Trigonal SrPdBr6 from first principles

This crystal was derived from SrPdF6 (R-3; itself a constructed crystal) by replacing F by Br.

Method
The geometry is from r2SCAN (our DFT code, 500 eV cutoff) under symmetry constraints. Single-point runs followed with G0W0@HSE06 (VASP). Values from PBEsol (our DFT code) follow a separate relaxation.

Computing times, on virtual CPUs of a shared AMD EPYC server
Method | k-points | One run
r2SCAN (our DFT code) | 5×5×5 | 47 s on 1 CPU
PBEsol (our DFT code) | 5×5×5 | 20 s on 1 CPU
GLLB-SC (GPAW) | 5×5×5 | not given
HSE06 (our DFT code) | 3×3×3 | 63 s on 1 CPU
CAM-B3LYP (our DFT code) | 3×3×3 | 84 s on 1 CPU
G0W0@HSE06 (VASP) | 2×2×2 | not given
evGW0@PBEsol (VASP) | 2×2×2 | not given
PBEsol+DMFT (w2dynamics) | 6×6×6 | not given
One run is the wall time to compute the 8-atom cell from scratch, at fixed geometry with those k-points, plus any analysis of its bands, orbitals and charges, which differs between methods. DMFT's k-points and times are for primitive cells, which can have fewer atoms, and one run covers its bands and all the iterations of its loop.

A machine-learned potential finds that this structure, once disturbed, distorts and gains at least 87 meV per atom. The G0W0@HSE06 gap is rough, as its basis and k-mesh aren't fully converged. The formation energy's elemental references include the Br2 molecule.

Properties
Property | r2SCAN | G0W0@HSE06 | PBEsol
Band gap (eV) | 1.01 | 2.86 | 0.83
Formation energy (eV/atom) | −1.159 | n/a | −1.042
Volume per atom (Å³) | 30.75 | n/a | 29.22
Bulk modulus (GPa) | n/a | n/a | 27

In r2SCAN the gap is indirect; the valence edge is mainly Br p; the conduction edge is mainly Br p and Pd d. The self-consistent evGW0@PBEsol in the program VASP gives a band gap of 2.48 eV. CAM-B3LYP typically makes a semiconductor's gap 2.5 eV too wide. The hybrid CAM-B3LYP in our DFT code disagrees on the band gap, giving 4.37 eV. Dynamical mean-field theory (PBEsol+DMFT in w2dynamics; U = 5.2 eV and J = 0.7 eV on Pd d; a static U of 3 eV on Br p) describes the paramagnet at 600 K. Such results depend on U and J, and a gap is typically 0.6 eV off. The paramagnet is an insulator, whose states are 2% Pd d just below the gap and 28% just above. It has a gap of about 1.2 eV and no large unscreened d moment.

Stability
At 0 K, r2SCAN finds no imaginary vibration at the zone centre.

Structure
The crystal is trigonal (R-3). Its primitive cell in extended XYZ format, in Å:
8
Lattice="3.3548 1.9369 6.31 -3.3548 1.9369 6.31 0 -3.8738 6.31" pbc="T T T"
Br 2.019 0.298 10.893
Br -2.019 -0.298 8.037
Br -0.751 -1.898 10.893
Br 0.751 1.898 8.037
Br -1.268 1.6 10.893
Br 1.268 -1.6 8.037
Sr 0 0 0
Pd 0 0 9.465